Relaxed structures from a DFT study of these cases:
- (cyclopentadienyl)tris(dimethylamido)hafnium adsorbed on a full inhibitor layer of (dimethylamino)trimethylsilane (bound by SiMe3(NMe2) → SiC5H14N* + ½ H2; 1.9 per nm²), less one molecule per cell, on bare Ru(0001)
- the reaction [C5H14NSi]* + HfCp(NMe2)3 → NMe2* + [C5H14NSi]Hf(C5H5)(NMe2)2* (HfCp(NMe2)3 = (cyclopentadienyl)tris(dimethylamido)hafnium) at a full inhibitor layer of (dimethylamino)trimethylsilane (bound by SiMe3(NMe2) → SiC5H14N* + ½ H2; 1.9 per nm²) on bare Ru(0001)
- the reaction HfCp(NMe2)3 → C11H22HfN3* + H* (by C-H scission; HfCp(NMe2)3 = (cyclopentadienyl)tris(dimethylamido)hafnium) at a full inhibitor layer of (dimethylamino)trimethylsilane (bound by SiMe3(NMe2) → SiC5H14N* + ½ H2; 1.9 per nm²), less one molecule per cell, on bare Ru(0001)
- the reaction HfCp(NMe2)3 → C11H22HfN3* + H* (by C-H scission; HfCp(NMe2)3 = (cyclopentadienyl)tris(dimethylamido)hafnium) at a full inhibitor layer of (dimethylamino)trimethylsilane (bound by SiMe3(NMe2) → SiC5H14N* + ½ H2; 1.9 per nm²) on bare Ru(0001)
- the reaction HfCp(NMe2)3 → Hf(C5H5)(NMe2)2* + NMe2* (HfCp(NMe2)3 = (cyclopentadienyl)tris(dimethylamido)hafnium) at a full inhibitor layer of (dimethylamino)trimethylsilane (bound by SiMe3(NMe2) → SiC5H14N* + ½ H2; 1.9 per nm²) on bare Ru(0001)
- (cyclopentadienyl)tris(dimethylamido)hafnium adsorbed on a full inhibitor layer of (dimethylamino)trimethylsilane (bound by SiMe3(NMe2) → SiC5H14N* + ½ H2; 1.9 per nm²) on bare Ru(0001)

They can include metastable forms and reference structures, such as a clean host or a free molecule. Learned potentials proposed many of the starting structures, and made any amorphous part.

A slab (C26H65HfN6Ru100Si3), relaxed in r2SCAN+rVV10 with the first 50 atoms held:
201
Lattice="13.485 0 0 -6.7425 11.6784 0 0 0 30" pbc="T T F"
Ru 0 1.557 6
Ru 2.697 1.557 6
Ru 5.394 1.557 6
Ru 8.091 1.557 6
Ru 10.788 1.557 6
Ru -1.349 3.893 6
Ru 1.348 3.893 6
Ru 4.045 3.893 6
Ru 6.742 3.893 6
Ru 9.439 3.893 6
Ru -2.697 6.229 6
Ru 0 6.229 6
Ru 2.697 6.229 6
Ru 5.394 6.229 6
Ru 8.091 6.229 6
Ru -4.046 8.564 6
Ru -1.349 8.564 6
Ru 1.348 8.564 6
Ru 4.045 8.564 6
Ru 6.742 8.564 6
Ru -5.394 10.9 6
Ru -2.697 10.9 6
Ru 0 10.9 6
Ru 2.697 10.9 6
Ru 5.394 10.9 6
Ru 1.348 0.779 8.126
Ru 4.045 0.779 8.126
Ru 6.742 0.779 8.126
Ru 9.439 0.779 8.126
Ru 12.136 0.779 8.126
Ru 0 3.114 8.126
Ru 2.697 3.114 8.126
Ru 5.394 3.114 8.126
Ru 8.091 3.114 8.126
Ru 10.788 3.114 8.126
Ru -1.349 5.45 8.126
Ru 1.348 5.45 8.126
Ru 4.045 5.45 8.126
Ru 6.742 5.45 8.126
Ru 9.439 5.45 8.126
Ru -2.697 7.786 8.126
Ru 0 7.786 8.126
Ru 2.697 7.786 8.126
Ru 5.394 7.786 8.126
Ru 8.091 7.786 8.126
Ru -4.046 10.121 8.126
Ru -1.349 10.121 8.126
Ru 1.348 10.121 8.126
Ru 4.045 10.121 8.126
Ru 6.742 10.121 8.126
Ru 10.785 1.548 10.249
Ru -1.34 3.895 10.246
Ru 4.051 3.899 10.249
Ru 6.736 3.892 10.25
Ru 9.44 3.891 10.244
Ru -2.698 6.225 10.249
Ru -0.002 6.23 10.244
Ru 8.077 6.226 10.249
Ru -4.061 8.553 10.243
Ru 1.344 8.56 10.235
Ru 6.737 8.562 10.246
Ru -5.397 10.91 10.249
Ru -2.68 10.892 10.225
Ru 2.71 10.898 10.248
Ru 5.397 10.894 10.23
Ru 0.002 1.572 10.268
Ru 2.694 1.557 10.257
Ru 5.393 1.561 10.266
Ru 8.091 1.553 10.259
Ru 1.339 3.887 10.26
Ru 2.696 6.227 10.263
Ru 5.397 6.217 10.264
Ru -1.343 8.569 10.254
Ru 4.042 8.576 10.258
Ru -0.008 10.891 10.26
Ru 4.052 0.768 12.321
Ru 6.747 0.801 12.302
Ru 9.431 0.822 12.3
Ru 12.108 0.769 12.292
Ru 2.721 3.132 12.306
Ru 5.392 3.096 12.285
Ru 8.104 3.073 12.283
Ru 10.772 3.112 12.279
Ru 4.014 5.438 12.283
Ru 9.471 5.433 12.268
Ru -1.368 5.49 12.28
Ru 1.359 5.474 12.286
Ru 2.687 7.741 12.285
Ru -2.681 7.769 12.282
Ru -0.016 7.775 12.293
Ru 5.392 7.762 12.32
Ru 8.128 7.78 12.334
Ru -4.048 10.121 12.273
Ru 1.347 10.125 12.317
Ru 6.753 10.108 12.292
Ru 1.302 0.786 12.359
Ru -0.039 3.148 12.388
Ru 6.768 5.397 12.378
Ru -1.385 10.129 12.379
Ru 3.952 10.094 12.441
H 5.328 10.77 13.354
C -2.646 10.81 14.002
H 1.681 9.913 14.104
H -3.695 10.344 14.135
H 3.902 0.259 14.185
H 4.912 7.193 14.202
C 2.843 9.656 14.267
H 2.929 3.736 14.404
C 8.492 7.76 14.448
H 2.785 8.558 14.446
C 0.979 0.677 14.501
H 8.047 3.374 14.583
H 11.201 3.57 14.608
H 0.007 0.218 14.718
N -0.179 3.384 14.675
H 5.626 3.538 14.722
H 0.977 5.166 14.717
N 6.938 5.189 14.651
H -0.78 5.415 14.716
H -3.996 7.397 14.739
H 9.032 4.848 14.761
H -5.068 8.804 14.784
H 5.637 8.758 14.767
H 11.134 0.163 14.908
H 9.417 0.569 14.899
H 6.551 1.364 14.865
H 4.839 5.11 14.941
H -5.02 11.672 14.926
H 11.796 1.935 14.964
C 5.506 7.703 15.013
C 8.092 4.37 15.059
C 0.029 4.777 15.103
H 0.524 11.44 15.086
C -1.518 2.991 15.151
C 5.733 4.533 15.182
H 3.527 2.354 15.333
C 2.741 3.112 15.302
Si 7.135 6.871 15.297
H -1.462 8.073 15.261
H 0.004 9.03 15.258
Si 1.077 2.28 15.374
C 3.45 11.677 15.446
N 3.158 10.265 15.523
C 6.786 0.585 15.619
Si -1.996 10.426 15.748
C -0.944 8.886 15.782
H 4.803 7.654 15.855
H 2.456 6.222 15.965
H 5.734 10.485 16.026
H 8.096 4.212 16.148
H -1.633 3.199 16.224
H 2.878 3.789 16.153
H 0.029 4.859 16.2
H 1.462 7.65 16.226
N 5.616 0.125 16.328
H 7.522 1.013 16.312
H 5.8 4.397 16.272
H 10.288 0.44 16.449
C 2.106 6.926 16.736
H -3.918 9.199 16.679
H -0.748 8.574 16.813
H 7.033 9.613 16.841
H 5.017 2.068 16.916
C -3.417 10.137 16.934
H -4.172 10.926 16.922
C 6.214 10.331 16.992
C 7.5 6.671 17.137
C 0.704 2.173 17.224
C 5.159 1.062 17.332
H 8.543 6.386 17.296
H 6.678 11.278 17.295
H 1.475 6.361 17.444
N 3.22 7.568 17.388
H -0.258 1.716 17.457
H 4.356 5.797 17.527
Hf 3.299 9.598 17.496
H 6.866 5.936 17.639
H 7.345 7.627 17.642
H 0.306 10.662 17.585
H 1.479 1.568 17.706
H 0.734 3.16 17.696
H 4.211 0.743 17.765
N 5.262 9.865 17.985
H -3.04 10.04 17.956
H 5.892 1.144 18.148
C 3.996 6.626 18.157
H 8.881 0.816 18.297
C 1.096 10.52 18.31
H 4.867 7.112 18.598
C 2.063 11.488 18.684
H 3.401 6.174 18.968
H 0.781 8.432 19.015
C 1.337 9.357 19.074
H 6.775 9.095 19.236
C 5.908 9.77 19.277
H 6.284 10.747 19.619
C 2.897 10.918 19.672
C 2.45 9.6 19.914
H 5.228 9.381 20.036
H 3.737 11.402 20.147
H 2.887 8.892 20.602

A slab (C26H65HfN6Ru100Si3), relaxed in r2SCAN+rVV10 with the first 50 atoms held:
201
Lattice="13.485 0 0 -6.7425 11.6784 0 0 0 30" pbc="T T F"
Ru 0 1.557 6
Ru 2.697 1.557 6
Ru 5.394 1.557 6
Ru 8.091 1.557 6
Ru 10.788 1.557 6
Ru -1.349 3.893 6
Ru 1.348 3.893 6
Ru 4.045 3.893 6
Ru 6.742 3.893 6
Ru 9.439 3.893 6
Ru -2.697 6.229 6
Ru 0 6.229 6
Ru 2.697 6.229 6
Ru 5.394 6.229 6
Ru 8.091 6.229 6
Ru -4.046 8.564 6
Ru -1.349 8.564 6
Ru 1.348 8.564 6
Ru 4.045 8.564 6
Ru 6.742 8.564 6
Ru -5.394 10.9 6
Ru -2.697 10.9 6
Ru 0 10.9 6
Ru 2.697 10.9 6
Ru 5.394 10.9 6
Ru 1.348 0.779 8.126
Ru 4.045 0.779 8.126
Ru 6.742 0.779 8.126
Ru 9.439 0.779 8.126
Ru 12.136 0.779 8.126
Ru 0 3.114 8.126
Ru 2.697 3.114 8.126
Ru 5.394 3.114 8.126
Ru 8.091 3.114 8.126
Ru 10.788 3.114 8.126
Ru -1.349 5.45 8.126
Ru 1.348 5.45 8.126
Ru 4.045 5.45 8.126
Ru 6.742 5.45 8.126
Ru 9.439 5.45 8.126
Ru -2.697 7.786 8.126
Ru 0 7.786 8.126
Ru 2.697 7.786 8.126
Ru 5.394 7.786 8.126
Ru 8.091 7.786 8.126
Ru -4.046 10.121 8.126
Ru -1.349 10.121 8.126
Ru 1.348 10.121 8.126
Ru 4.045 10.121 8.126
Ru 6.742 10.121 8.126
Ru 2.702 1.56 10.232
Ru -1.344 3.891 10.245
Ru 4.047 3.897 10.24
Ru 9.441 3.886 10.223
Ru -0.006 6.233 10.247
Ru 5.394 6.22 10.248
Ru -4.051 8.567 10.245
Ru 1.345 8.566 10.236
Ru -5.384 10.91 10.244
Ru -2.682 10.886 10.226
Ru 2.711 10.899 10.248
Ru 5.389 10.891 10.241
Ru 0.007 1.572 10.255
Ru 5.4 1.558 10.264
Ru 8.086 1.557 10.258
Ru 10.789 1.553 10.261
Ru 1.347 3.883 10.257
Ru 6.749 3.899 10.262
Ru -2.705 6.21 10.253
Ru 2.696 6.226 10.26
Ru 8.085 6.212 10.255
Ru -1.34 8.572 10.255
Ru 4.053 8.575 10.263
Ru 6.74 8.566 10.266
Ru -0.008 10.891 10.262
Ru 1.278 0.789 12.32
Ru 4.053 0.771 12.314
Ru 6.752 0.815 12.297
Ru 9.438 0.824 12.311
Ru 12.157 0.781 12.308
Ru 2.728 3.119 12.287
Ru 5.388 3.09 12.287
Ru 8.098 3.094 12.295
Ru 10.771 3.134 12.274
Ru 4.003 5.438 12.284
Ru -1.335 5.476 12.274
Ru 1.352 5.468 12.288
Ru 9.438 5.479 12.339
Ru -2.661 7.749 12.285
Ru 2.692 7.726 12.281
Ru -0.008 7.773 12.297
Ru 5.384 7.772 12.308
Ru 8.11 7.763 12.304
Ru -4.042 10.123 12.306
Ru 1.355 10.123 12.334
Ru 6.763 10.101 12.311
Ru -0.009 3.164 12.393
Ru 6.693 5.442 12.387
Ru -1.382 10.132 12.386
Ru 3.956 10.099 12.426
H 5.378 9.366 13.359
C -2.669 10.815 13.998
C 0.173 0.445 14.144
H 1.622 9.866 14.114
H -3.785 10.463 14.116
H 3.979 0.267 14.194
H 12.516 0.551 14.233
C 9.197 6.609 14.152
H 8.506 7.523 14.227
H 10.078 0.738 14.339
C 2.816 9.819 14.264
H 2.954 8.76 14.54
H -3.353 6.976 14.609
H -6.402 11.114 14.559
H 8.717 3.038 14.698
N -0.074 3.304 14.698
H -1.928 4.304 14.703
N 6.555 5.512 14.689
H 4.874 6.794 14.726
H 3.059 2.514 14.763
H 11.436 2.541 14.824
H 6.14 3.441 14.788
H 1.654 4.52 14.838
H 6.438 7.627 14.819
H 4.72 4.497 14.884
H 0.118 5.401 14.867
H 8.439 0.517 15.039
H 6.111 0.801 15.084
C -1.471 3.41 15.149
C 5.886 6.746 15.149
H -1.142 8.04 15.131
C 9.508 0.333 15.224
C 5.763 4.38 15.201
C 0.629 4.495 15.214
Si 0.7 1.789 15.316
Si 8.259 5.467 15.296
H 0.069 9.284 15.39
N 3.064 10.621 15.416
C 2.508 2.112 15.622
C 8.729 3.685 15.584
Si -2.184 10.222 15.74
C -0.878 8.891 15.769
H 2.996 1.173 15.902
H 2.546 6.325 15.872
H 1.575 7.79 15.936
H -4.211 8.829 15.86
H 5.56 9.58 15.873
H 9.733 3.646 16.01
H 9.83 0.943 16.072
C 5.821 1.003 16.122
H 5.251 1.941 16.127
H -1.53 3.494 16.244
H 5.801 6.764 16.239
H 8.047 3.266 16.331
H 5.79 4.335 16.302
H 0.642 4.501 16.315
H 2.615 2.803 16.465
C 2.183 7.117 16.545
C -3.729 9.534 16.542
H 6.842 10.526 16.624
H 6.74 1.173 16.703
N -1.708 11.602 16.671
H -0.727 8.533 16.794
C 6.127 9.715 16.803
H -4.449 10.329 16.752
C 8.285 6.165 17.047
H 6.708 8.799 16.982
H 12.504 1.06 17.077
C 0.02 1.497 17.051
H 8.051 7.228 17.103
N 3.293 7.803 17.17
H 1.515 6.646 17.288
Hf 3.318 9.834 17.355
H 9.293 6.035 17.455
H -3.526 9.002 17.475
H 0.292 10.671 17.461
H 0.693 0.809 17.571
H 0.01 2.423 17.636
H 4.267 5.974 17.571
H 7.598 5.627 17.708
N 5.256 10.011 17.926
C 4.611 0.189 18.029
H 8.714 1.016 18.02
H 3.999 1.102 18.085
C 3.991 6.913 18.073
C 1.108 10.644 18.171
H -2.719 11.041 18.427
C 8.734 0.033 18.466
H 4.901 7.381 18.455
H 5.476 0.335 18.692
H 3.362 6.634 18.936
H 0.993 8.575 18.994
C 1.473 9.543 18.984
C 6.022 10.151 19.138
H 6.724 10.997 19.086
H 6.627 9.25 19.324
C 2.908 11.266 19.44
C 2.591 9.925 19.763
H 10.461 0.169 19.851
H 5.375 10.301 20.002
H 3.12 9.295 20.463

A slab (C15H42N3Ru100Si3), relaxed in r2SCAN+rVV10 with the first 50 atoms held:
163
Lattice="13.485 0 0 -6.7425 11.6784 0 0 0 25" pbc="T T F"
Ru 0 1.557 6
Ru 2.697 1.557 6
Ru 5.394 1.557 6
Ru 8.091 1.557 6
Ru 10.788 1.557 6
Ru -1.349 3.893 6
Ru 1.348 3.893 6
Ru 4.045 3.893 6
Ru 6.742 3.893 6
Ru 9.439 3.893 6
Ru -2.697 6.229 6
Ru 0 6.229 6
Ru 2.697 6.229 6
Ru 5.394 6.229 6
Ru 8.091 6.229 6
Ru -4.046 8.564 6
Ru -1.349 8.564 6
Ru 1.348 8.564 6
Ru 4.045 8.564 6
Ru 6.742 8.564 6
Ru -5.394 10.9 6
Ru -2.697 10.9 6
Ru 0 10.9 6
Ru 2.697 10.9 6
Ru 5.394 10.9 6
Ru 1.348 0.779 8.126
Ru 4.045 0.779 8.126
Ru 6.742 0.779 8.126
Ru 9.439 0.779 8.126
Ru 12.136 0.779 8.126
Ru 0 3.114 8.126
Ru 2.697 3.114 8.126
Ru 5.394 3.114 8.126
Ru 8.091 3.114 8.126
Ru 10.788 3.114 8.126
Ru -1.349 5.45 8.126
Ru 1.348 5.45 8.126
Ru 4.045 5.45 8.126
Ru 6.742 5.45 8.126
Ru 9.439 5.45 8.126
Ru -2.697 7.786 8.126
Ru 0 7.786 8.126
Ru 2.697 7.786 8.126
Ru 5.394 7.786 8.126
Ru 8.091 7.786 8.126
Ru -4.046 10.121 8.126
Ru -1.349 10.121 8.126
Ru 1.348 10.121 8.126
Ru 4.045 10.121 8.126
Ru 6.742 10.121 8.126
Ru 2.705 1.559 10.238
Ru 10.782 1.561 10.249
Ru 4.045 3.897 10.244
Ru 9.438 3.889 10.233
Ru -0.004 6.23 10.247
Ru 1.348 8.565 10.247
Ru -2.683 10.892 10.228
Ru 0.001 10.896 10.241
Ru 2.698 10.9 10.245
Ru 5.389 10.896 10.25
Ru 0.009 1.571 10.251
Ru 5.398 1.558 10.266
Ru 8.09 1.561 10.257
Ru -1.342 3.888 10.251
Ru 1.346 3.884 10.262
Ru 6.748 3.901 10.265
Ru -2.705 6.211 10.255
Ru 2.695 6.228 10.25
Ru 5.394 6.227 10.256
Ru 8.082 6.215 10.259
Ru -4.05 8.572 10.25
Ru -1.34 8.568 10.256
Ru 4.046 8.566 10.259
Ru 6.735 8.566 10.263
Ru -5.385 10.906 10.257
Ru 1.287 0.778 12.326
Ru 4.059 0.764 12.325
Ru 6.773 0.806 12.306
Ru 9.434 0.784 12.293
Ru 12.132 0.758 12.302
Ru 2.725 3.117 12.291
Ru 5.379 3.099 12.292
Ru 8.105 3.094 12.3
Ru 10.761 3.122 12.285
Ru 4.003 5.443 12.285
Ru -1.334 5.463 12.28
Ru 1.355 5.469 12.292
Ru 9.431 5.491 12.349
Ru -2.67 7.748 12.283
Ru 0.013 7.787 12.301
Ru 2.693 7.788 12.3
Ru 5.356 7.804 12.301
Ru 8.107 7.782 12.301
Ru -4.011 10.13 12.321
Ru 1.362 10.115 12.292
Ru 4.01 10.109 12.302
Ru 6.744 10.123 12.308
Ru 0.001 3.155 12.405
Ru 6.692 5.442 12.397
Ru -1.344 10.129 12.361
C -2.529 10.742 14.034
C 0.074 0.296 14.062
C 9.182 6.711 14.119
H 12.416 0.477 14.177
H 8.487 7.635 14.191
H -3.585 10.31 14.222
H 4.102 0.172 14.27
H 6.921 10.957 14.501
H -3.375 7.101 14.579
N -0.055 3.184 14.71
H -1.843 4.301 14.729
N 6.542 5.574 14.708
H 4.786 6.753 14.673
H 7.421 0.63 14.756
H 11.403 2.546 14.818
H 6.292 7.69 14.784
H 2.998 2.269 14.894
H 8.82 3.209 14.864
H 6.268 3.481 14.901
H 1.755 4.278 14.932
H 4.777 4.436 14.896
H 0.284 5.258 14.903
H 0.23 8.619 14.94
C 5.788 6.778 15.122
H -1.288 7.76 15.128
C -1.447 3.372 15.158
Si 0.608 1.596 15.293
C 0.718 4.319 15.265
C 5.813 4.409 15.253
Si 8.246 5.631 15.324
H 1.161 10.683 15.265
C -0.675 8.56 15.553
Si -1.633 10.159 15.631
C 0.721 11.615 15.626
C 2.41 1.808 15.693
C 8.802 3.897 15.716
H 2.837 0.821 15.873
H 5.375 1.672 15.963
H 9.809 3.939 16.133
H 5.673 6.821 16.213
N -0.574 11.393 16.228
H -1.503 3.437 16.253
H 8.155 0.386 16.353
H 0.682 4.319 16.365
H 5.805 4.42 16.353
H 8.153 3.478 16.491
H 2.527 2.392 16.611
H -0.388 8.271 16.571
H -3.583 9.005 16.575
C 5.616 0.946 16.756
H 12.206 0.982 16.839
C -0.21 1.184 16.936
H 7.916 7.542 16.932
C -2.994 9.87 16.894
C 8.234 6.499 16.994
H -3.688 10.704 17.013
H 0.258 0.276 17.331
H 4.707 0.752 17.326
H 6.342 1.419 17.429
H 9.251 6.492 17.397
H -0.075 1.968 17.686
H 7.595 5.993 17.723
H -2.569 9.638 17.874

A slab (C15H42N3Ru100Si3), relaxed in r2SCAN+rVV10 with the first 50 atoms held:
163
Lattice="13.485 0 0 -6.7425 11.6784 0 0 0 25" pbc="T T F"
Ru 0 1.557 6
Ru 2.697 1.557 6
Ru 5.394 1.557 6
Ru 8.091 1.557 6
Ru 10.788 1.557 6
Ru -1.349 3.893 6
Ru 1.348 3.893 6
Ru 4.045 3.893 6
Ru 6.742 3.893 6
Ru 9.439 3.893 6
Ru -2.697 6.229 6
Ru 0 6.229 6
Ru 2.697 6.229 6
Ru 5.394 6.229 6
Ru 8.091 6.229 6
Ru -4.046 8.564 6
Ru -1.349 8.564 6
Ru 1.348 8.564 6
Ru 4.045 8.564 6
Ru 6.742 8.564 6
Ru -5.394 10.9 6
Ru -2.697 10.9 6
Ru 0 10.9 6
Ru 2.697 10.9 6
Ru 5.394 10.9 6
Ru 1.348 0.779 8.126
Ru 4.045 0.779 8.126
Ru 6.742 0.779 8.126
Ru 9.439 0.779 8.126
Ru 12.136 0.779 8.126
Ru 0 3.114 8.126
Ru 2.697 3.114 8.126
Ru 5.394 3.114 8.126
Ru 8.091 3.114 8.126
Ru 10.788 3.114 8.126
Ru -1.349 5.45 8.126
Ru 1.348 5.45 8.126
Ru 4.045 5.45 8.126
Ru 6.742 5.45 8.126
Ru 9.439 5.45 8.126
Ru -2.697 7.786 8.126
Ru 0 7.786 8.126
Ru 2.697 7.786 8.126
Ru 5.394 7.786 8.126
Ru 8.091 7.786 8.126
Ru -4.046 10.121 8.126
Ru -1.349 10.121 8.126
Ru 1.348 10.121 8.126
Ru 4.045 10.121 8.126
Ru 6.742 10.121 8.126
Ru 2.713 1.549 10.22
Ru 8.098 1.562 10.248
Ru 1.351 3.901 10.23
Ru 4.052 3.897 10.247
Ru 2.695 6.229 10.248
Ru 5.386 6.23 10.242
Ru -4.064 8.555 10.233
Ru 6.74 8.561 10.246
Ru 2.691 10.897 10.246
Ru 10.783 1.546 10.25
Ru 0.011 1.563 10.259
Ru 5.393 1.556 10.253
Ru -1.341 3.905 10.252
Ru 6.743 3.891 10.256
Ru 9.43 3.894 10.251
Ru -2.691 6.225 10.277
Ru -0.002 6.221 10.265
Ru 8.088 6.23 10.257
Ru -1.352 8.556 10.258
Ru 1.343 8.563 10.256
Ru 4.042 8.567 10.256
Ru -5.402 10.907 10.261
Ru -2.693 10.905 10.251
Ru 0 10.893 10.251
Ru 5.388 10.897 10.254
Ru 1.382 0.777 12.327
Ru 6.759 0.784 12.311
Ru 9.425 0.759 12.288
Ru 12.155 0.763 12.312
Ru -0.059 3.105 12.321
Ru 2.707 3.11 12.305
Ru 5.419 3.141 12.29
Ru 8.082 3.116 12.299
Ru 10.781 3.084 12.298
Ru 6.728 5.444 12.313
Ru 9.411 5.42 12.291
Ru 1.375 5.455 12.294
Ru 4.019 5.453 12.287
Ru -2.722 7.807 12.316
Ru 0.019 7.787 12.296
Ru 2.693 7.785 12.305
Ru 5.379 7.792 12.288
Ru -4.062 10.096 12.31
Ru -1.324 10.124 12.301
Ru 1.362 10.097 12.298
Ru 4.028 10.112 12.306
Ru 6.697 10.13 12.294
Ru 4.051 0.79 12.364
Ru -1.346 5.464 12.411
Ru 8.097 7.804 12.366
C 2.883 1.545 13.994
C -1.226 2.542 14.051
C -4.296 8.557 14.061
H 2.688 2.672 14.16
H 11.126 2.723 14.18
H -4.138 9.695 14.211
H 6.964 0.281 14.252
H 1.885 1.049 14.262
H -3.274 8.131 14.3
H 6.311 5.688 14.433
H 12.37 1.516 14.473
H -1.381 10.136 14.484
N -1.443 5.374 14.734
H -3.391 6.213 14.746
H 5.633 7.324 14.721
H 10.129 4.462 14.899
H 1.696 4.629 14.904
H 0.264 6.609 14.993
H -1.279 7.464 14.99
H 5.179 3.441 15.139
H 7.252 10.584 15.134
C -2.845 5.38 15.195
C 6.097 6.467 15.219
H 5.936 9.432 15.227
C 6.661 0.686 15.269
H 6.766 1.768 15.261
Si -0.673 3.827 15.291
C -0.773 6.554 15.326
C -1.523 10.506 15.539
N 5.347 0.251 15.625
Si 3.966 1.312 15.557
C 1.113 4.145 15.693
Si 8.132 8.309 15.652
C 6.89 9.706 15.683
H 7.425 0.245 15.924
H 1.586 3.186 15.914
H 5.345 6.003 15.872
N 7.276 6.827 15.938
H -2.506 10.169 15.861
C 4.635 3.003 15.984
H 8.052 4.86 15.985
H -0.751 10 16.131
H 3.826 3.693 16.23
H -2.891 5.476 16.286
H -0.808 6.517 16.425
H -4.52 11.472 16.5
H 1.171 4.751 16.603
C 7.792 5.686 16.666
H 6.693 10.006 16.717
H 5.315 2.949 16.838
C 2.79 0.654 16.862
H 11.016 3.059 16.886
C -1.418 3.346 16.952
H -3.291 7.836 17.026
H 2.057 1.417 17.134
C -4.192 8.447 17.126
H 8.672 5.952 17.247
H -0.868 2.477 17.327
H -3.87 9.479 17.267
H 7.029 5.308 17.357
H -1.322 4.135 17.703
H 3.322 0.358 17.769
H 8.776 8.146 18.041
